Relaxed surfaces of TiO2 (P-31m)

Miller indices refer to the conventional cell with roughly a = 9.8 Å, c = 4.4 Å. A slab's termination, or an adsorbate's site, needn't be the most stable one. Unless it was free, the lattice is the bulk crystal's, which may come from another functional.

A (0001) slab (72 O and 36 Ti atoms), relaxed in r2SCAN with the first 48 atoms held:
108
Lattice="9.8611 0 0 -4.9305 8.54 0 0 0 27.7634" pbc="T T F"
O 4.118 1.415 11.617
O 6.577 2.859 11.617
O -0.834 4.274 11.617
O 4.097 4.266 11.617
O 1.646 5.681 11.617
O -0.812 7.125 11.617
O 1.657 0 11.748
O -0.829 1.435 11.748
O 4.102 7.105 11.748
O 6.548 0 11.804
O 1.657 2.869 11.804
O -3.274 5.671 11.804
Ti 2.512 1.451 12.792
Ti 7.349 1.451 12.792
Ti 0 2.901 12.792
Ti 4.931 5.639 12.792
Ti -2.418 7.089 12.792
Ti 2.418 7.089 12.792
O 3.313 0 13.781
O 8.204 0 13.837
O 0.829 1.435 13.837
O -1.657 2.869 13.781
O 3.274 5.671 13.781
O -4.102 7.105 13.837
O 5.743 1.415 13.968
O 3.284 2.859 13.968
O 0.834 4.274 13.968
O 5.764 4.266 13.968
O -1.646 5.681 13.968
O 0.812 7.125 13.968
Ti 0 0 14.991
Ti 4.931 0 14.991
Ti 4.931 2.847 14.991
Ti -2.465 4.27 14.991
Ti 2.465 4.27 14.991
Ti 0 5.693 14.991
O 4.118 1.415 16.015
O 6.577 2.859 16.015
O -0.834 4.274 16.015
O 4.097 4.266 16.015
O 1.646 5.681 16.015
O -0.812 7.125 16.015
O 1.657 0 16.146
O -0.829 1.435 16.146
O 4.102 7.105 16.146
O 6.548 0 16.202
O 1.657 2.869 16.202
O -3.274 5.671 16.202
O 2.414 0 7.305
O -1.207 2.09 7.305
O 3.724 6.45 7.305
O 6.749 0 7.432
O 1.556 2.695 7.432
O -3.375 5.845 7.432
Ti 2.42 1.446 8.435
Ti 7.399 1.373 8.435
Ti 0.042 2.819 8.435
Ti 4.973 5.721 8.435
Ti -2.511 7.094 8.435
Ti 2.468 7.167 8.435
O 8.289 0 9.397
O 0.786 1.362 9.397
O -4.144 7.178 9.397
O 3.327 0 9.525
O 5.715 1.445 9.494
O -1.664 2.881 9.525
O 3.325 2.868 9.494
O 5.752 4.227 9.494
O 0.821 4.313 9.494
O -1.606 5.672 9.494
O 3.267 5.659 9.525
O 0.785 7.095 9.494
Ti 4.883 0 10.494
Ti -2.442 4.229 10.494
Ti 2.489 4.311 10.494
Ti 4.931 2.847 10.636
Ti 0 5.693 10.636
Ti 0 0 10.775
Ti 7.147 1.486 17.273
Ti 2.643 1.607 17.273
Ti 0.07 3.093 17.273
Ti 5.001 5.447 17.273
Ti -2.287 6.933 17.273
Ti 2.217 7.054 17.273
Ti 0 0 17.643
O 3.223 0 18.244
O 8.122 0 18.211
O 0.87 1.506 18.211
O -1.611 2.791 18.244
O 3.319 5.749 18.244
O -4.061 7.034 18.211
O 5.793 1.425 18.464
O 3.269 2.811 18.464
O 0.8 4.236 18.464
O 5.73 4.304 18.464
O -1.662 5.729 18.464
O 0.862 7.115 18.464
Ti 4.671 0 19.43
Ti -2.335 4.045 19.43
Ti 2.595 4.495 19.43
Ti 4.931 2.847 19.829
Ti 0 5.693 19.829
O 4.366 1.313 20.598
O 6.541 3.124 20.598
O 3.885 4.103 20.598
O -1.046 4.437 20.598
O 1.611 5.415 20.598
O -0.565 7.227 20.598

A (20-21) slab (96 O and 48 Ti atoms), relaxed in r2SCAN with the first 62 atoms held:
144
Lattice="9.8611 0 0 4.9305 12.26 0 0 0 27.3419" pbc="T T F"
O 8.244 11.392 11.296
O 13.135 11.431 11.335
O 5.764 5.393 11.429
O 10.695 5.398 11.423
Ti 9.861 3.599 11.589
Ti 7.443 9.672 11.648
Ti 12.279 9.672 11.648
O 4.118 1.72 11.837
O 11.507 7.847 11.84
O 9.033 1.828 11.914
O 6.587 7.974 11.977
Ti 0 0 12.139
Ti 4.931 0 12.139
Ti 2.465 6.13 12.139
Ti 7.396 6.13 12.139
O 8.205 4.286 12.301
O 3.284 4.413 12.438
O 5.759 10.432 12.364
O 10.674 10.54 12.441
Ti 2.512 2.588 12.63
Ti 7.349 2.588 12.63
Ti 4.931 8.661 12.689
O 9.027 6.867 12.849
O 1.657 0.829 12.944
O 4.097 6.862 12.855
O 6.548 0.868 12.982
Ti 4.931 5.139 13.16
O 10.69 3.327 13.369
O 13.135 9.393 13.355
O 5.743 3.407 13.475
O 8.215 9.534 13.477
O 6.577 5.882 13.865
O 9.049 12.009 13.867
O 11.518 6.023 13.987
O 13.963 12.089 13.973
Ti 9.861 10.277 14.182
O 3.313 2.287 14.36
O 8.204 2.327 14.398
O 5.764 8.549 14.492
O 10.695 8.554 14.487
Ti 2.512 0.567 14.712
Ti 7.349 0.567 14.712
Ti 9.861 6.754 14.653
O 4.118 4.876 14.901
O 11.507 11.003 14.903
O 9.033 4.984 14.978
O 6.587 11.13 15.041
Ti 4.931 3.156 15.203
Ti 9.861 3.156 15.203
Ti 7.396 9.286 15.203
Ti 12.326 9.286 15.203
O 0.829 1.327 15.428
O 8.205 7.442 15.365
O 5.743 1.436 15.505
O 3.284 7.568 15.502
Ti 2.512 5.744 15.694
Ti 7.349 5.744 15.694
Ti 4.931 11.817 15.752
O 4.097 10.017 15.919
O 9.027 10.023 15.913
O 1.657 3.984 16.007
O 6.548 4.024 16.046
O 8.411 3.116 7.357
O 8.974 5.683 7.726
O 4.032 5.716 7.983
O 6.511 11.798 7.962
Ti 9.759 4.095 8.113
O 8.39 8.21 8.202
O 0.908 2.174 8.266
O 5.842 2.099 8.364
O 3.416 8.201 8.387
O 11.593 4.624 8.463
O 9.161 10.796 8.627
Ti 0.189 0.372 8.724
Ti 12.431 6.495 8.729
Ti 7.664 6.573 8.663
Ti 7.397 2.853 8.835
O 6.64 4.791 8.779
O 13.973 10.849 8.828
O 8.18 0.979 8.982
O 5.859 7.297 9.092
Ti 9.689 9.106 9.07
Ti 2.36 2.867 9.193
Ti 4.793 8.941 9.222
O 3.287 1.233 9.276
O 10.705 7.393 9.323
Ti 7.685 11.532 9.373
Ti 5.032 5.351 9.459
O 4.102 3.653 9.669
Ti 12.388 11.648 9.674
O 9.101 3.708 9.781
O 6.695 9.899 9.898
O 11.553 9.958 9.879
Ti 5.028 1.956 9.996
O 3.28 6.201 10.342
O 0.79 0.197 10.405
O 5.773 0.188 10.396
O 8.254 6.366 10.405
O 6.627 2.673 10.768
O 9.093 8.847 10.79
O 1.649 2.857 10.903
O 4.085 8.882 10.943
Ti 9.926 7.122 11.08
Ti 4.866 8.294 16.262
O 8.212 0.299 16.439
O 10.706 6.534 16.399
O 3.234 0.483 16.573
O 5.699 6.569 16.552
O 4.089 2.968 16.945
O 9.072 2.958 16.937
O 6.538 9.05 16.937
O 11.512 9.215 17
Ti 4.833 1.2 17.346
O 8.097 5.516 17.444
O 3.238 5.458 17.463
O 5.691 11.708 17.561
Ti 2.404 3.767 17.668
O 10.69 11.763 17.673
Ti 9.76 10.064 17.883
Ti 7.107 3.883 17.969
O 4.087 8.023 18.019
Ti 7.501 0.289 18.148
O 6.574 1.922 18.066
Ti 9.998 6.475 18.119
O 8.932 8.118 18.25
Ti 5.103 6.31 18.271
O 1.681 2.177 18.36
Ti 2.464 0.303 18.506
O 10.68 4.567 18.514
Ti 9.672 2.784 18.618
Ti 12.221 8.921 18.613
O 8.152 10.625 18.563
O 5.631 4.62 18.715
Ti 7.128 8.842 18.679
O 13.06 10.792 18.879
O 4.019 1.057 18.978
O 11.376 7.215 18.954
O 8.953 0.981 19.076
O 6.402 7.206 19.14
Ti 5.033 11.321 19.229
O 8.28 3.617 19.38
O 10.76 9.7 19.359
O 5.818 9.732 19.616
O 1.45 0.039 19.985

A (11-21) slab (96 O and 48 Ti atoms), relaxed in r2SCAN with the first 56 atoms held:
144
Lattice="10.7975 0 0 -2.7114 10.4515 0 0 0 27.8144" pbc="T T F"
O 5.136 1.966 12.263
O 0.613 5.465 12.263
O 7.279 0.141 12.396
O 2.811 3.634 12.422
O -1.692 7.081 12.396
O 6.859 8.865 12.354
Ti 0 0 12.595
Ti 3.19 1.753 12.627
Ti 0.896 3.528 12.627
Ti 6.295 3.484 12.595
Ti 4.043 5.226 12.595
Ti 7.19 6.923 12.564
Ti 1.792 6.968 12.595
Ti 4.896 8.698 12.564
O 1.227 1.586 12.837
O 9.778 3.371 12.795
O 5.275 6.818 12.769
O 0.807 10.311 12.795
O 7.473 4.987 12.927
O 2.951 8.486 12.927
O 7.381 2.568 13.914
O 5.116 4.301 13.9
O 2.878 6.032 13.9
O 0.633 7.789 13.914
O 9.57 0.759 14.009
O -1.668 9.454 14.009
Ti 7.607 0.617 14.236
Ti 8.546 4.068 14.236
Ti -1.313 7.518 14.236
Ti 1.792 9.294 14.236
O 7.522 7.377 14.464
O 5.252 9.133 14.464
O 5.662 0.346 14.559
O 3.417 2.104 14.573
O 1.178 3.835 14.573
O -1.086 5.568 14.559
O 9.619 3.149 15.546
O 0.633 10.102 15.546
O 5.067 6.55 15.636
O 1.02 1.318 15.704
O 7.314 4.765 15.678
O 2.776 8.277 15.678
Ti 5.399 4.608 15.846
Ti 3.104 6.383 15.846
Ti 4.503 1.168 15.878
Ti 9.902 1.213 15.909
Ti 2.251 2.91 15.878
Ti 0 4.652 15.878
Ti 6.295 8.136 15.878
Ti -1.313 9.889 15.909
O 7.986 1.055 16.077
O 3.483 4.502 16.051
O -0.984 7.995 16.077
O 7.522 9.722 16.119
O 5.681 2.671 16.209
O 1.159 6.17 16.209
O 6.937 2.156 7.133
O 0.345 7.256 7.133
O 4.804 3.546 7.57
O 2.226 5.54 7.57
O 9.188 4.908 7.695
O 2.443 10.126 7.695
Ti 5.023 1.754 7.801
Ti 0.437 5.303 7.801
Ti 8.041 3.3 7.896
Ti 1.175 8.612 7.896
O 3.104 1.658 7.967
O 0.826 3.421 7.967
O 7.051 6.878 8.017
O 4.886 8.552 8.017
O 0.542 0.7 8.994
Ti 1.827 2.362 9.009
O 6.987 4.302 8.956
Ti 8.117 5.949 9.029
O 2.409 7.843 8.956
Ti 3.72 9.351 9.029
O 9.15 2.409 9.074
O 4.623 5.975 9.103
O 0.034 9.462 9.074
Ti 4.965 4.089 9.294
Ti 2.712 5.833 9.294
Ti 5.808 7.508 9.305
O 7.111 9.192 9.362
Ti 9.456 0.576 9.533
O 5.368 2.141 9.536
O 3.056 3.951 9.546
O 0.724 5.733 9.536
Ti -1.817 9.298 9.533
O 7.49 0.423 9.562
O -1.471 7.356 9.562
O 9.181 4.924 10.549
O 2.461 10.123 10.549
O 6.981 6.656 10.591
O 4.689 8.429 10.591
O 2.903 1.258 10.785
O 0.488 3.126 10.785
Ti 6.365 1.139 11.001
Ti 9.432 3.164 10.959
Ti -0.496 6.447 11.001
Ti 0.694 9.924 10.959
O 9.753 0.968 11.24
O -1.512 9.683 11.24
O 7.467 2.654 11.262
O 5.229 4.427 11.314
O 2.972 6.174 11.314
O 0.694 7.895 11.262
O 5.529 0.241 17.249
O 3.288 1.987 17.213
O 1.098 3.682 17.213
O -1.155 5.412 17.249
O 7.336 7.155 17.246
O 5.083 8.897 17.246
Ti 7.815 5.041 17.566
Ti 2.917 8.831 17.566
O 5.719 5.01 17.724
O 3.413 6.794 17.724
Ti 6.622 1.799 17.8
Ti 0.079 6.862 17.8
O 10.218 1.452 17.943
O -1.16 10.255 17.943
O 7.913 3.236 18.022
O 1.146 8.472 18.022
Ti 4.505 5.823 18.808
O 7.782 0.789 18.936
O -1.191 7.731 18.936
O 5.478 2.457 18.983
O 1.002 5.919 18.983
Ti 7.676 7.437 18.992
Ti 5.271 9.298 18.992
Ti 3.614 2.191 19.053
Ti 1.213 4.048 19.053
Ti 9.236 2.335 19.16
Ti -0.059 9.526 19.16
O 3.401 4.396 19.314
O 7.827 5.682 19.305
O 3.534 9.003 19.305
O 7.198 9.303 19.387
Ti 0.277 0.358 19.508
O 3.785 0.468 19.536
O -0.497 3.781 19.536
O 5.615 7.258 19.47
O 1.821 2.353 19.616
O 9.946 1.334 20.512
O -1.206 9.962 20.512

A (10-11) slab (72 O and 36 Ti atoms), relaxed in r2SCAN with the first 36 atoms held:
108
Lattice="9.8611 0 0 4.9305 9.606 0 0 0 26.0303" pbc="T T F"
Ti 4.931 6.02 11.26
O 6.577 3.01 11.488
O 5.759 7.801 11.517
O 1.657 3.105 11.649
O 10.674 7.879 11.625
Ti 0 0 11.887
Ti 4.931 0 11.887
O 4.118 1.727 12.149
O 13.135 6.501 12.125
O 9.033 1.805 12.257
O 8.215 6.596 12.286
Ti 9.861 3.586 12.514
O 1.657 0.529 12.914
O 5.764 5.338 12.934
O 10.695 5.345 12.93
O 6.548 0.554 12.963
Ti 2.512 2.296 13.178
Ti 7.349 2.296 13.178
Ti 9.861 7.075 13.19
O 8.205 4.01 13.407
O 9.049 8.817 13.445
O 3.284 4.087 13.578
O 13.963 8.859 13.571
Ti 7.396 5.81 13.842
Ti 12.326 5.81 13.842
O 10.69 2.761 14.113
O 11.507 7.533 14.106
O 5.743 2.803 14.239
O 6.587 7.609 14.276
Ti 4.931 4.545 14.494
Ti 7.443 9.323 14.506
Ti 12.279 9.323 14.506
O 3.313 1.46 14.721
O 8.204 1.485 14.77
O 4.097 6.275 14.754
O 9.027 6.282 14.75
O 10.27 6.369 7.344
O 6.193 0.074 7.443
O 5.178 6.32 7.376
O 1.419 0.972 7.785
O 8.662 9.174 7.91
Ti 10.088 8.058 7.984
O 3.202 4.353 8.187
O 13.856 9.418 8.171
Ti 4.989 7.82 8.334
O 8.225 4.599 8.352
Ti 4.751 4.95 8.61
Ti 9.915 1.555 8.811
O 10.596 3.372 8.847
Ti 9.808 5.328 8.801
Ti 7.163 0.304 8.862
Ti 2.623 0.377 9.044
O 5.748 3.359 8.954
O 6.589 8.126 9.054
O 11.562 8.057 9.126
O 8.064 2.007 9.176
O 9.081 6.942 9.471
O 3.285 2.057 9.614
O 4.109 6.734 9.598
Ti 2.259 3.835 9.825
Ti 7.563 3.805 9.863
O 11.463 5.538 10.024
O 5.703 0.761 10.246
O 6.489 5.608 10.207
O 0.767 0.791 10.268
Ti 4.984 2.514 10.499
O 4.121 4.36 10.599
Ti 7.562 7.35 10.607
Ti 12.255 7.414 10.737
O 9.036 4.224 10.834
O 8.259 9.057 10.786
O 13.217 8.989 10.901
Ti 4.989 8.063 15.111
O 0.922 0.082 15.444
O 6.553 5.072 15.401
O 11.484 5.145 15.521
O 5.859 0.276 15.637
Ti 9.709 2.271 15.721
Ti 4.949 2.013 15.751
O 4.163 3.703 16.088
O 13.201 8.556 16.099
O 9.018 3.885 16.213
O 8.321 8.667 16.219
Ti 9.907 5.649 16.481
O 1.608 2.499 16.626
O 6.549 2.625 16.833
O 5.719 7.346 16.958
O 10.826 7.406 17.038
Ti 2.398 4.258 17.203
O 9.121 1.349 17.282
O 4.21 1.254 17.418
Ti 7.258 4.438 17.422
O 3.267 6.002 17.428
O 8.192 6.087 17.421
Ti 9.969 9.091 17.366
Ti 7.465 8.017 17.658
Ti 12.517 7.961 17.692
O 10.749 4.9 17.917
Ti 2.449 1.575 17.955
Ti 7.586 1.719 18.023
Ti 4.816 6.402 18.216
O 11.631 9.561 18.292
O 6.698 9.543 18.412
O 5.918 5.023 18.545
O 2.816 3.168 18.697
O 8.971 8.355 18.657
O 7.933 3.323 18.752
O 13.768 7.782 19.032
